Relaxed structures from a DFT study of these cases:
- WCl5 adsorbed on amorphous Al2O3 with 7.2 OH per nm²
- the reaction WCl5 → WCl4* + Cl* on amorphous Al2O3 with 7.2 OH per nm²
- the reaction O-H* + WCl5 → O-WCl4* + HCl on amorphous Al2O3 with 7.2 OH per nm²

They can include metastable forms and reference structures, such as a clean host or a free molecule. Learned potentials proposed many of the starting structures, and made any amorphous part.

A slab (Al36Cl5H14O61W, net moment 1 μB), relaxed in r2SCAN+rVV10 with the first 52 atoms held:
117
Lattice="10.3634 0 0 -0.0736 10.699 0 0 0 30" pbc="T T F"
H 0.559 4.656 6
H 9.607 0.713 6.198
H 5.632 10.403 6.731
O 0.467 5.129 6.828
O 9.748 10.666 6.761
H 9.216 6.821 7.071
O 5.081 10.394 7.52
H 5.85 3.325 7.611
H 1.074 0.032 7.696
O 8.667 6.339 7.703
O 9.895 2.857 7.856
O 7.309 9.059 7.923
O 7.394 1.112 8.008
O 5.21 2.731 8.013
O 2.407 3.369 8.13
Al 9.449 4.684 8.081
Al 1.776 5.05 8.104
O 2.843 6.349 8.106
Al 8.641 10.293 8.097
O 1.708 0.529 8.281
Al 1.059 2.227 8.485
Al 5.694 1.061 8.626
O 7.882 4.029 8.639
O 9.609 8.793 8.656
Al 8.473 2.212 8.85
Al 5.698 9.097 8.78
Al 8.071 7.672 8.858
O 3.776 9.044 9.201
Al 3.864 3.176 9.336
O 0.419 4.942 9.326
O 9.387 0.712 9.424
Al 3.141 7.388 9.432
O 4.031 1.361 9.509
O 6.329 7.542 9.528
Al 2.936 10.63 9.5
O 5.972 10.427 9.972
Al 6.879 4.149 10.114
O 0.801 2.328 10.245
O 5.134 4.168 10.174
Al 10.305 8.272 10.16
O 1.593 7.613 10.329
O 9.011 7.104 10.36
O 7.605 2.534 10.503
O 2.728 4.054 10.619
Al 0.226 0.58 10.739
O 4.096 6.629 10.674
Al 0.954 4.024 10.782
O 1.936 10.629 10.955
O 7.274 5.504 11.122
Al 5.875 6.843 11.183
O 9.971 9.604 11.252
Al 4.009 4.947 11.604
Al 5.875 10.121 11.637
Al 8.893 5.935 11.701
O 10.078 4.577 11.956
Al 8.011 1.809 12.094
Al 2.002 7.284 12.085
O 9.727 1.295 12.208
O 6.362 8.453 12.189
O 4.384 10.569 12.489
O 6.879 0.541 12.582
O 2.481 5.649 12.584
O 5.234 5.968 12.619
O 0.299 7.45 12.688
Al 2.555 10.417 12.683
O 4.487 3.58 12.779
Al 10.116 9.157 12.906
O 2.759 8.549 13.057
O 7.598 3.086 13.209
O 2.29 1.488 13.276
O 8.641 5.951 13.509
O 0.911 10.258 13.524
Al 0.404 1.246 13.724
Al 3.515 2.549 13.811
Al 5.997 3.363 13.793
Al 9.734 4.396 13.83
Al 7.078 8.531 13.861
Al 5.375 0.247 14.026
O 8.827 8.637 13.954
O 0.102 2.886 14.318
Al 2.272 5.433 14.321
Al 5.133 6.173 14.322
O 5.076 1.92 14.5
Al 9.968 7.079 14.474
O 0.576 5.542 14.585
O 6.499 7.169 14.785
O 6.622 9.997 14.792
O 2.869 3.844 14.88
O 6.036 4.746 14.918
O 3.503 6.614 14.875
Al 2.861 8.385 14.938
O 3.891 10.027 14.884
O 9.448 0.802 14.981
Al 7.642 5.673 15.085
O 0.996 8.084 15.187
O 8.627 4.204 15.363
Al 9.149 2.509 15.594
Al 8.041 10.619 15.699
H 2.561 3.618 15.78
O 8.857 6.78 15.941
H 3.88 10.138 15.853
H 0.864 8.402 16.09
O 7.649 1.595 16.301
H 8.569 7.628 16.352
Cl 2.027 1.228 16.61
O 3.051 8.642 16.687
O 8.387 9.354 16.829
H 6.944 1.913 16.866
O 10.036 2.926 17.185
H 9.928 3.892 17.207
H 3.046 7.906 17.297
H 8.927 9.575 17.592
Cl 2.209 4.324 17.85
W 1.102 2.312 18.498
Cl 10.152 0.474 18.991
Cl 2.83 1.642 19.774
Cl -0.001 3.542 20.09

A slab (Al36Cl5H14O61W, net moment 1 μB), relaxed in r2SCAN+rVV10 with the first 52 atoms held:
117
Lattice="10.3634 0 0 -0.0736 10.699 0 0 0 30" pbc="T T F"
H 0.559 4.656 6
H 9.607 0.713 6.198
H 5.632 10.403 6.731
O 0.467 5.129 6.828
O 9.748 10.666 6.761
H 9.216 6.821 7.071
O 5.081 10.394 7.52
H 5.85 3.325 7.611
H 1.074 0.032 7.696
O 8.667 6.339 7.703
O 9.895 2.857 7.856
O 7.309 9.059 7.923
O 7.394 1.112 8.008
O 5.21 2.731 8.013
O 2.407 3.369 8.13
Al 9.449 4.684 8.081
Al 1.776 5.05 8.104
O 2.843 6.349 8.106
Al 8.641 10.293 8.097
O 1.708 0.529 8.281
Al 1.059 2.227 8.485
Al 5.694 1.061 8.626
O 7.882 4.029 8.639
O 9.609 8.793 8.656
Al 8.473 2.212 8.85
Al 5.698 9.097 8.78
Al 8.071 7.672 8.858
O 3.776 9.044 9.201
Al 3.864 3.176 9.336
O 0.419 4.942 9.326
O 9.387 0.712 9.424
Al 3.141 7.388 9.432
O 4.031 1.361 9.509
O 6.329 7.542 9.528
Al 2.936 10.63 9.5
O 5.972 10.427 9.972
Al 6.879 4.149 10.114
O 0.801 2.328 10.245
O 5.134 4.168 10.174
Al 10.305 8.272 10.16
O 1.593 7.613 10.329
O 9.011 7.104 10.36
O 7.605 2.534 10.503
O 2.728 4.054 10.619
Al 0.226 0.58 10.739
O 4.096 6.629 10.674
Al 0.954 4.024 10.782
O 1.936 10.629 10.955
O 7.274 5.504 11.122
Al 5.875 6.843 11.183
O 9.971 9.604 11.252
Al 4.009 4.947 11.604
Al 5.883 10.113 11.639
Al 8.889 5.929 11.702
O 10.063 4.553 11.954
Al 8.012 1.817 12.093
Al 1.996 7.27 12.079
O 9.741 1.322 12.219
O 6.378 8.45 12.197
O 4.387 10.534 12.501
O 6.875 0.553 12.575
O 2.492 5.66 12.581
O 5.236 5.975 12.618
O 0.292 7.436 12.678
Al 2.55 10.419 12.679
O 4.511 3.572 12.776
Al 10.1 9.132 12.894
O 2.738 8.548 13.051
O 7.619 3.122 13.175
O 2.317 1.428 13.335
O 8.626 5.931 13.509
O 0.88 10.231 13.536
Al 0.388 1.209 13.737
Al 6.009 3.336 13.789
Al 9.693 4.371 13.82
Al 3.498 2.59 13.852
Al 7.082 8.515 13.882
Al 5.387 0.24 14.02
O 8.832 8.608 13.952
O 0.325 2.928 14.326
Al 2.281 5.362 14.324
Al 5.147 6.146 14.32
O 5.075 1.902 14.494
O 0.563 5.526 14.542
Al 9.976 7.054 14.464
H 1.252 3.253 14.662
O 2.654 3.758 14.816
O 6.497 7.153 14.808
O 6.646 10.002 14.786
O 9.38 0.954 14.947
O 6.054 4.724 14.917
O 3.511 6.6 14.888
Al 2.854 8.354 14.883
O 3.945 9.891 14.928
Al 7.655 5.639 15.098
O 1.034 8.052 15.219
O 8.656 4.14 15.332
Al 8.044 10.661 15.704
Al 9.126 2.526 15.91
O 8.871 6.753 15.933
H 4.047 10.138 15.866
H 0.826 8.269 16.143
H 8.589 7.601 16.347
O 7.589 1.559 16.407
O 3.102 8.353 16.795
O 8.485 9.378 16.77
Cl 1.695 0.16 16.865
H 6.995 1.718 17.144
H 3.499 7.519 17.076
O 10.078 2.548 17.328
H 9.127 9.509 17.474
H 0.239 3.305 17.584
Cl 4.72 10.654 17.957
W 2.687 9.528 18.438
Cl 0.694 8.304 18.65
Cl 3.843 7.843 19.526
Cl 2.349 0.108 20.22

A slab (Al36Cl5H14O61W, net moment 1 μB), relaxed in r2SCAN+rVV10 with the first 52 atoms held:
117
Lattice="10.3634 0 0 -0.0736 10.699 0 0 0 30" pbc="T T F"
H 0.559 4.656 6
H 9.607 0.713 6.198
H 5.632 10.403 6.731
O 0.467 5.129 6.828
O 9.748 10.666 6.761
H 9.216 6.821 7.071
O 5.081 10.394 7.52
H 5.85 3.325 7.611
H 1.074 0.032 7.696
O 8.667 6.339 7.703
O 9.895 2.857 7.856
O 7.309 9.059 7.923
O 7.394 1.112 8.008
O 5.21 2.731 8.013
O 2.407 3.369 8.13
Al 9.449 4.684 8.081
Al 1.776 5.05 8.104
O 2.843 6.349 8.106
Al 8.641 10.293 8.097
O 1.708 0.529 8.281
Al 1.059 2.227 8.485
Al 5.694 1.061 8.626
O 7.882 4.029 8.639
O 9.609 8.793 8.656
Al 8.473 2.212 8.85
Al 5.698 9.097 8.78
Al 8.071 7.672 8.858
O 3.776 9.044 9.201
Al 3.864 3.176 9.336
O 0.419 4.942 9.326
O 9.387 0.712 9.424
Al 3.141 7.388 9.432
O 4.031 1.361 9.509
O 6.329 7.542 9.528
Al 2.936 10.63 9.5
O 5.972 10.427 9.972
Al 6.879 4.149 10.114
O 0.801 2.328 10.245
O 5.134 4.168 10.174
Al 10.305 8.272 10.16
O 1.593 7.613 10.329
O 9.011 7.104 10.36
O 7.605 2.534 10.503
O 2.728 4.054 10.619
Al 0.226 0.58 10.739
O 4.096 6.629 10.674
Al 0.954 4.024 10.782
O 1.936 10.629 10.955
O 7.274 5.504 11.122
Al 5.875 6.843 11.183
O 9.971 9.604 11.252
Al 4.009 4.947 11.604
Al 5.888 10.11 11.642
Al 8.885 5.937 11.721
O 10.064 4.556 11.956
Al 8.014 1.805 12.085
Al 2.005 7.278 12.074
O 9.735 1.309 12.201
O 6.375 8.441 12.209
O 4.389 10.546 12.494
O 6.885 0.543 12.578
O 2.479 5.651 12.567
O 5.232 5.981 12.618
O 0.293 7.445 12.658
Al 2.556 10.395 12.683
O 4.498 3.586 12.781
Al 10.105 9.145 12.903
O 2.761 8.533 13.056
O 7.638 3.081 13.212
O 2.297 1.45 13.298
O 8.64 5.955 13.532
O 0.9 10.243 13.522
Al 0.392 1.229 13.702
Al 3.52 2.545 13.787
Al 6.02 3.337 13.782
Al 9.674 4.381 13.828
Al 7.082 8.478 13.892
Al 5.369 0.223 14.037
O 8.833 8.622 13.975
Al 2.27 5.404 14.302
Al 5.166 6.147 14.323
O 0.173 2.884 14.365
Al 9.967 7.039 14.403
O 5.071 1.904 14.478
O 0.569 5.517 14.56
O 2.595 3.715 14.795
O 6.632 9.978 14.789
O 9.434 0.815 14.945
H 1.652 3.351 14.867
O 6.01 4.697 14.892
O 3.515 6.557 14.874
O 6.518 7.135 14.865
Al 2.866 8.34 14.929
O 3.896 9.999 14.896
O 1.007 8.045 15.146
O 8.658 4.171 15.363
Al 7.57 5.595 15.391
Al 9.165 2.499 15.655
Al 8.049 10.616 15.689
H 3.904 10.054 15.871
O 8.966 6.812 15.978
H 0.861 8.353 16.05
O 7.652 1.572 16.328
H 8.665 7.689 16.349
O 3.028 8.62 16.677
O 8.481 9.348 16.8
H 7.131 1.868 17.081
H 9.579 6.154 17.071
H 3.104 7.9 17.302
Cl 10.297 2.705 17.569
Cl 7.011 5.28 17.658
H 8.61 9.507 17.736
O 9.894 5.7 17.975
W 9.088 4.55 19.078
Cl 7.679 2.774 19.543
Cl 0.418 3.983 20.471
Cl 8.217 5.964 20.619

A slab (Al36Cl5H14O61W, net moment 1 μB), relaxed in r2SCAN+rVV10 with the first 52 atoms held:
117
Lattice="10.3634 0 0 -0.0736 10.699 0 0 0 30" pbc="T T F"
H 0.559 4.656 6
H 9.607 0.713 6.198
H 5.632 10.403 6.731
O 0.467 5.129 6.828
O 9.748 10.666 6.761
H 9.216 6.821 7.071
O 5.081 10.394 7.52
H 5.85 3.325 7.611
H 1.074 0.032 7.696
O 8.667 6.339 7.703
O 9.895 2.857 7.856
O 7.309 9.059 7.923
O 7.394 1.112 8.008
O 5.21 2.731 8.013
O 2.407 3.369 8.13
Al 9.449 4.684 8.081
Al 1.776 5.05 8.104
O 2.843 6.349 8.106
Al 8.641 10.293 8.097
O 1.708 0.529 8.281
Al 1.059 2.227 8.485
Al 5.694 1.061 8.626
O 7.882 4.029 8.639
O 9.609 8.793 8.656
Al 8.473 2.212 8.85
Al 5.698 9.097 8.78
Al 8.071 7.672 8.858
O 3.776 9.044 9.201
Al 3.864 3.176 9.336
O 0.419 4.942 9.326
O 9.387 0.712 9.424
Al 3.141 7.388 9.432
O 4.031 1.361 9.509
O 6.329 7.542 9.528
Al 2.936 10.63 9.5
O 5.972 10.427 9.972
Al 6.879 4.149 10.114
O 0.801 2.328 10.245
O 5.134 4.168 10.174
Al 10.305 8.272 10.16
O 1.593 7.613 10.329
O 9.011 7.104 10.36
O 7.605 2.534 10.503
O 2.728 4.054 10.619
Al 0.226 0.58 10.739
O 4.096 6.629 10.674
Al 0.954 4.024 10.782
O 1.936 10.629 10.955
O 7.274 5.504 11.122
Al 5.875 6.843 11.183
O 9.971 9.604 11.252
Al 4.009 4.947 11.604
Al 8.887 5.917 11.729
Al 5.995 10.108 11.653
O 10.057 4.533 11.941
Al 8.088 1.794 12.059
O 9.803 1.283 12.203
Al 1.975 7.323 12.151
O 6.375 8.407 12.184
O 7.083 0.47 12.514
Al 2.668 10.412 12.548
O 4.473 10.507 12.514
O 5.219 5.959 12.613
O 2.558 5.748 12.703
O 0.239 7.436 12.69
O 4.519 3.534 12.752
Al 9.968 9.109 12.886
O 2.618 8.679 13.095
O 7.72 3.078 13.183
O 2.297 1.318 13.279
O 8.588 5.875 13.536
Al 3.495 2.5 13.732
Al 6.066 3.232 13.742
O 0.776 10.143 13.682
Al 0.309 1.175 13.766
Al 9.577 4.277 13.842
Al 7.003 8.416 13.892
O 8.748 8.565 13.971
Al 5.199 0.123 14.166
Al 5.187 5.982 14.321
O 5.05 1.844 14.44
O 0.147 2.822 14.371
Al 2.225 5.32 14.408
Al 9.891 6.947 14.436
O 0.504 5.438 14.499
H 1.477 3.218 14.674
O 2.462 3.581 14.655
O 6.12 4.583 14.833
O 6.454 7.068 14.825
O 6.504 9.913 14.775
O 9.291 0.786 14.897
Al 1.913 9.364 14.889
O 3.658 10.133 15.009
O 3.686 5.931 15.292
O 0.985 7.875 15.276
Al 7.593 5.562 15.368
O 8.654 4.104 15.462
Al 7.915 10.616 15.672
Al 9.18 2.431 15.807
H 3.402 10.608 15.829
O 8.889 6.745 15.965
H 0.922 7.716 16.228
O 7.51 1.56 16.283
O 1.664 10.342 16.324
H 8.588 7.59 16.366
H 0.97 0.11 16.667
O 8.304 9.375 16.815
H 6.919 1.844 16.982
O 10.16 2.085 17.191
Cl 4.198 3.493 17.209
Cl 4.041 8.025 17.331
Cl 1.651 5.574 17.439
W 3.958 5.749 17.407
Cl 6.424 5.769 17.546
H 8.768 9.599 17.623
H 0.234 2.76 17.707
Cl 4.002 5.732 19.684

A slab (Al36Cl5H14O61W, net moment 1 μB), relaxed in r2SCAN+rVV10 with the first 52 atoms held:
117
Lattice="10.3634 0 0 -0.0736 10.699 0 0 0 30" pbc="T T F"
H 0.559 4.656 6
H 9.607 0.713 6.198
H 5.632 10.403 6.731
O 0.467 5.129 6.828
O 9.748 10.666 6.761
H 9.216 6.821 7.071
O 5.081 10.394 7.52
H 5.85 3.325 7.611
H 1.074 0.032 7.696
O 8.667 6.339 7.703
O 9.895 2.857 7.856
O 7.309 9.059 7.923
O 7.394 1.112 8.008
O 5.21 2.731 8.013
O 2.407 3.369 8.13
Al 9.449 4.684 8.081
Al 1.776 5.05 8.104
O 2.843 6.349 8.106
Al 8.641 10.293 8.097
O 1.708 0.529 8.281
Al 1.059 2.227 8.485
Al 5.694 1.061 8.626
O 7.882 4.029 8.639
O 9.609 8.793 8.656
Al 8.473 2.212 8.85
Al 5.698 9.097 8.78
Al 8.071 7.672 8.858
O 3.776 9.044 9.201
Al 3.864 3.176 9.336
O 0.419 4.942 9.326
O 9.387 0.712 9.424
Al 3.141 7.388 9.432
O 4.031 1.361 9.509
O 6.329 7.542 9.528
Al 2.936 10.63 9.5
O 5.972 10.427 9.972
Al 6.879 4.149 10.114
O 0.801 2.328 10.245
O 5.134 4.168 10.174
Al 10.305 8.272 10.16
O 1.593 7.613 10.329
O 9.011 7.104 10.36
O 7.605 2.534 10.503
O 2.728 4.054 10.619
Al 0.226 0.58 10.739
O 4.096 6.629 10.674
Al 0.954 4.024 10.782
O 1.936 10.629 10.955
O 7.274 5.504 11.122
Al 5.875 6.843 11.183
O 9.971 9.604 11.252
Al 4.009 4.947 11.604
Al 5.883 10.113 11.638
Al 8.889 5.929 11.702
O 10.063 4.553 11.954
Al 8.012 1.817 12.093
Al 1.996 7.27 12.079
O 9.741 1.322 12.22
O 6.378 8.449 12.197
O 4.387 10.533 12.501
O 6.876 0.553 12.575
O 2.493 5.661 12.581
O 5.235 5.975 12.619
O 0.292 7.436 12.678
Al 2.55 10.419 12.678
O 4.512 3.571 12.775
Al 10.1 9.132 12.894
O 2.738 8.549 13.051
O 7.62 3.122 13.176
O 2.318 1.428 13.336
O 8.626 5.93 13.51
O 0.88 10.231 13.537
Al 0.388 1.209 13.737
Al 6.01 3.336 13.789
Al 9.693 4.37 13.82
Al 3.498 2.59 13.851
Al 7.082 8.514 13.882
Al 5.386 0.239 14.02
O 8.832 8.609 13.953
O 0.326 2.927 14.326
Al 2.281 5.363 14.324
Al 5.147 6.146 14.32
O 5.075 1.901 14.494
O 0.563 5.526 14.542
Al 9.976 7.054 14.464
H 1.253 3.254 14.661
O 2.655 3.758 14.815
O 6.498 7.153 14.808
O 6.645 10.002 14.785
O 9.38 0.954 14.948
O 6.054 4.724 14.917
O 3.511 6.601 14.889
Al 2.853 8.354 14.883
O 3.948 9.889 14.928
Al 7.656 5.639 15.098
O 1.034 8.051 15.22
O 8.657 4.14 15.334
Al 8.043 10.661 15.703
Al 9.123 2.525 15.911
O 8.871 6.753 15.934
H 4.053 10.134 15.866
H 0.829 8.259 16.146
H 8.588 7.601 16.346
O 7.585 1.559 16.405
O 3.1 8.357 16.796
O 8.481 9.379 16.772
Cl 1.717 0.179 16.86
H 6.989 1.719 17.139
H 3.496 7.524 17.08
O 10.073 2.541 17.331
H 9.124 9.51 17.475
H 0.244 3.291 17.585
Cl 4.714 10.659 17.968
W 2.682 9.533 18.437
Cl 0.69 8.304 18.632
Cl 3.855 7.859 19.526
Cl 2.312 0.088 20.23

A slab (Al36Cl5H14O61W, net moment 1 μB), relaxed in r2SCAN+rVV10 with the first 52 atoms held:
117
Lattice="10.3634 0 0 -0.0736 10.699 0 0 0 30" pbc="T T F"
H 0.559 4.656 6
H 9.607 0.713 6.198
H 5.632 10.403 6.731
O 0.467 5.129 6.828
O 9.748 10.666 6.761
H 9.216 6.821 7.071
O 5.081 10.394 7.52
H 5.85 3.325 7.611
H 1.074 0.032 7.696
O 8.667 6.339 7.703
O 9.895 2.857 7.856
O 7.309 9.059 7.923
O 7.394 1.112 8.008
O 5.21 2.731 8.013
O 2.407 3.369 8.13
Al 9.449 4.684 8.081
Al 1.776 5.05 8.104
O 2.843 6.349 8.106
Al 8.641 10.293 8.097
O 1.708 0.529 8.281
Al 1.059 2.227 8.485
Al 5.694 1.061 8.626
O 7.882 4.029 8.639
O 9.609 8.793 8.656
Al 8.473 2.212 8.85
Al 5.698 9.097 8.78
Al 8.071 7.672 8.858
O 3.776 9.044 9.201
Al 3.864 3.176 9.336
O 0.419 4.942 9.326
O 9.387 0.712 9.424
Al 3.141 7.388 9.432
O 4.031 1.361 9.509
O 6.329 7.542 9.528
Al 2.936 10.63 9.5
O 5.972 10.427 9.972
Al 6.879 4.149 10.114
O 0.801 2.328 10.245
O 5.134 4.168 10.174
Al 10.305 8.272 10.16
O 1.593 7.613 10.329
O 9.011 7.104 10.36
O 7.605 2.534 10.503
O 2.728 4.054 10.619
Al 0.226 0.58 10.739
O 4.096 6.629 10.674
Al 0.954 4.024 10.782
O 1.936 10.629 10.955
O 7.274 5.504 11.122
Al 5.875 6.843 11.183
O 9.971 9.604 11.252
Al 4.009 4.947 11.604
Al 5.845 10.087 11.642
Al 8.895 5.952 11.721
O 10.085 4.577 11.958
Al 7.998 1.727 12.06
Al 1.994 7.283 12.086
O 9.721 1.32 12.153
O 6.34 8.426 12.204
O 6.878 0.494 12.539
O 4.359 10.545 12.514
O 2.48 5.648 12.571
O 5.232 5.953 12.606
O 0.298 7.461 12.678
Al 2.528 10.383 12.692
O 4.49 3.565 12.784
Al 10.085 9.151 12.904
O 2.753 8.531 13.074
O 2.238 1.469 13.269
O 7.618 2.825 13.452
O 8.68 5.966 13.508
O 0.88 10.251 13.519
Al 0.356 1.23 13.666
Al 3.473 2.531 13.764
Al 5.946 3.299 13.852
Al 9.785 4.512 13.855
Al 7.064 8.492 13.889
O 8.806 8.638 13.95
Al 5.287 0.186 14.09
O 0.025 2.887 14.281
Al 2.3 5.427 14.31
Al 5.171 6.144 14.31
O 4.993 1.879 14.491
Al 9.941 7.097 14.465
O 0.619 5.578 14.61
O 9.27 0.777 14.734
O 2.591 3.72 14.797
O 6.489 7.15 14.838
O 6.577 9.974 14.798
O 6.019 4.695 14.883
O 3.53 6.564 14.872
O 3.799 10.034 14.924
Al 8.664 2.479 15.002
H 1.686 3.371 14.983
Al 2.845 8.339 14.965
O 0.994 8.098 15.186
O 8.654 4.23 15.383
Al 7.536 5.682 15.506
Al 7.999 10.629 15.709
O 8.927 6.823 15.938
H 3.804 10.075 15.904
H 0.848 8.33 16.114
O 7.55 1.635 16.196
H 8.713 7.617 16.47
O 3.073 8.603 16.696
H 9.357 4.423 16.769
O 8.521 9.449 16.836
H 7.427 1.977 17.117
H 3.138 7.924 17.365
Cl 6.814 5.539 17.638
O 9.644 4.49 17.731
H 8.519 9.526 17.792
Cl 7.875 2.506 19.072
W 8.758 4.779 19.291
Cl 9.463 7 19.409
Cl 10.316 4.085 20.764
Cl 7.051 5.159 20.756

A slab (Al36H14O61), relaxed in r2SCAN+rVV10 with the first 52 atoms held:
111
Lattice="10.3634 0 0 -0.0736 10.699 0 0 0 30" pbc="T T F"
H 0.559 4.656 6
H 9.607 0.713 6.198
H 5.632 10.403 6.731
O 0.467 5.129 6.828
O 9.748 10.666 6.761
H 9.216 6.821 7.071
O 5.081 10.394 7.52
H 5.85 3.325 7.611
H 1.074 0.032 7.696
O 8.667 6.339 7.703
O 9.895 2.857 7.856
O 7.309 9.059 7.923
O 7.394 1.112 8.008
O 5.21 2.731 8.013
O 2.407 3.369 8.13
Al 9.449 4.684 8.081
Al 1.776 5.05 8.104
O 2.843 6.349 8.106
Al 8.641 10.293 8.097
O 1.708 0.529 8.281
Al 1.059 2.227 8.485
Al 5.694 1.061 8.626
O 7.882 4.029 8.639
O 9.609 8.793 8.656
Al 8.473 2.212 8.85
Al 5.698 9.097 8.78
Al 8.071 7.672 8.858
O 3.776 9.044 9.201
Al 3.864 3.176 9.336
O 0.419 4.942 9.326
O 9.387 0.712 9.424
Al 3.141 7.388 9.432
O 4.031 1.361 9.509
O 6.329 7.542 9.528
Al 2.936 10.63 9.5
O 5.972 10.427 9.972
Al 6.879 4.149 10.114
O 0.801 2.328 10.245
O 5.134 4.168 10.174
Al 10.305 8.272 10.16
O 1.593 7.613 10.329
O 9.011 7.104 10.36
O 7.605 2.534 10.503
O 2.728 4.054 10.619
Al 0.226 0.58 10.739
O 4.096 6.629 10.674
Al 0.954 4.024 10.782
O 1.936 10.629 10.955
O 7.274 5.504 11.122
Al 5.875 6.843 11.183
O 9.971 9.604 11.252
Al 4.009 4.947 11.604
Al 5.877 10.121 11.641
Al 8.894 5.928 11.706
O 10.07 4.554 11.959
Al 8.004 1.817 12.093
Al 1.991 7.278 12.08
O 9.726 1.318 12.199
O 6.366 8.452 12.194
O 4.379 10.545 12.498
O 6.869 0.554 12.585
O 2.478 5.653 12.566
O 5.234 5.975 12.62
O 0.281 7.434 12.671
Al 2.545 10.401 12.687
O 4.49 3.603 12.809
Al 10.099 9.138 12.902
O 2.746 8.532 13.067
O 7.601 3.12 13.175
O 2.297 1.444 13.295
O 8.627 5.928 13.514
O 0.887 10.242 13.527
Al 0.369 1.228 13.715
Al 3.503 2.55 13.796
Al 6.01 3.342 13.811
Al 9.705 4.348 13.835
Al 7.071 8.514 13.872
Al 5.359 0.234 14.036
O 8.819 8.612 13.955
Al 2.259 5.395 14.297
Al 5.143 6.153 14.322
O 0.226 2.89 14.37
O 5.055 1.912 14.496
Al 9.954 7.05 14.459
O 0.561 5.526 14.556
H 1.608 3.336 14.821
O 2.575 3.713 14.8
O 6.498 7.151 14.803
O 6.615 9.987 14.792
O 9.4 0.847 14.922
O 6.036 4.726 14.933
O 3.498 6.552 14.883
Al 2.852 8.347 14.936
O 3.883 10.002 14.903
Al 7.654 5.63 15.1
O 0.991 8.054 15.177
O 8.649 4.155 15.354
Al 8.025 10.661 15.684
Al 9.236 2.508 15.783
O 8.859 6.758 15.945
H 3.901 10.075 15.874
H 0.835 8.383 16.071
O 7.602 1.597 16.303
H 8.564 7.602 16.347
O 3.041 8.609 16.687
O 8.427 9.417 16.828
H 7.074 1.837 17.064
O 10.109 2.417 17.268
H 3.055 7.871 17.295
H 0.203 3.182 17.614
H 8.941 9.653 17.601

A slab (Al36Cl5H14O61W, net moment 1 μB), relaxed in r2SCAN+rVV10 with the first 52 atoms held:
117
Lattice="10.3634 0 0 -0.0736 10.699 0 0 0 30" pbc="T T F"
H 0.559 4.656 6
H 9.607 0.713 6.198
H 5.632 10.403 6.731
O 0.467 5.129 6.828
O 9.748 10.666 6.761
H 9.216 6.821 7.071
O 5.081 10.394 7.52
H 5.85 3.325 7.611
H 1.074 0.032 7.696
O 8.667 6.339 7.703
O 9.895 2.857 7.856
O 7.309 9.059 7.923
O 7.394 1.112 8.008
O 5.21 2.731 8.013
O 2.407 3.369 8.13
Al 9.449 4.684 8.081
Al 1.776 5.05 8.104
O 2.843 6.349 8.106
Al 8.641 10.293 8.097
O 1.708 0.529 8.281
Al 1.059 2.227 8.485
Al 5.694 1.061 8.626
O 7.882 4.029 8.639
O 9.609 8.793 8.656
Al 8.473 2.212 8.85
Al 5.698 9.097 8.78
Al 8.071 7.672 8.858
O 3.776 9.044 9.201
Al 3.864 3.176 9.336
O 0.419 4.942 9.326
O 9.387 0.712 9.424
Al 3.141 7.388 9.432
O 4.031 1.361 9.509
O 6.329 7.542 9.528
Al 2.936 10.63 9.5
O 5.972 10.427 9.972
Al 6.879 4.149 10.114
O 0.801 2.328 10.245
O 5.134 4.168 10.174
Al 10.305 8.272 10.16
O 1.593 7.613 10.329
O 9.011 7.104 10.36
O 7.605 2.534 10.503
O 2.728 4.054 10.619
Al 0.226 0.58 10.739
O 4.096 6.629 10.674
Al 0.954 4.024 10.782
O 1.936 10.629 10.955
O 7.274 5.504 11.122
Al 5.875 6.843 11.183
O 9.971 9.604 11.252
Al 4.009 4.947 11.604
Al 5.855 10.125 11.643
Al 8.896 5.926 11.698
O 10.069 4.541 11.959
Al 7.99 1.811 12.092
Al 2.007 7.281 12.078
O 9.707 1.299 12.215
O 6.365 8.456 12.19
O 6.834 0.584 12.545
O 4.351 10.54 12.508
O 2.476 5.646 12.553
O 5.239 5.961 12.609
O 0.299 7.419 12.66
Al 2.515 10.397 12.702
O 4.484 3.591 12.807
Al 10.088 9.114 12.893
O 2.733 8.539 13.081
O 7.629 3.1 13.223
O 2.266 1.42 13.333
O 8.637 5.92 13.498
O 0.841 10.224 13.564
Al 0.259 1.165 13.771
Al 3.499 2.519 13.782
Al 6.005 3.323 13.808
Al 9.709 4.361 13.821
Al 7.103 8.526 13.864
O 8.844 8.541 13.946
Al 5.314 0.201 14.06
Al 2.273 5.39 14.283
Al 5.157 6.149 14.311
O 0.148 2.844 14.406
Al 9.981 7.054 14.445
O 5.052 1.898 14.489
O 0.573 5.503 14.546
O 6.651 10.006 14.716
O 2.576 3.698 14.79
O 6.522 7.145 14.771
H 1.639 3.328 14.85
O 6.049 4.718 14.916
O 3.517 6.521 14.854
O 3.906 9.963 14.946
O 9.231 0.829 15.025
Al 2.884 8.326 14.965
Al 7.645 5.655 15.065
O 1.033 8.006 15.201
O 8.672 4.22 15.376
Al 9.112 2.54 15.643
O 8.868 6.76 15.925
H 4.054 9.992 15.917
Al 7.749 0.115 15.95
H 0.933 8.143 16.158
O 7.569 1.897 16.348
H 9.323 6.386 16.687
O 3.162 8.489 16.688
H 6.89 2.158 16.975
O 8.79 9.753 17.022
O 10.168 2.563 17.221
H 0.56 1.941 17.265
H 3.066 7.793 17.334
Cl 5.991 10.493 17.489
Cl 1.382 0.04 18.146
H 9.687 2.332 18.051
Cl 0.44 7.675 18.417
W 9.622 9.693 18.534
Cl 9.033 0.997 19.566
Cl 8.348 8.669 20.125
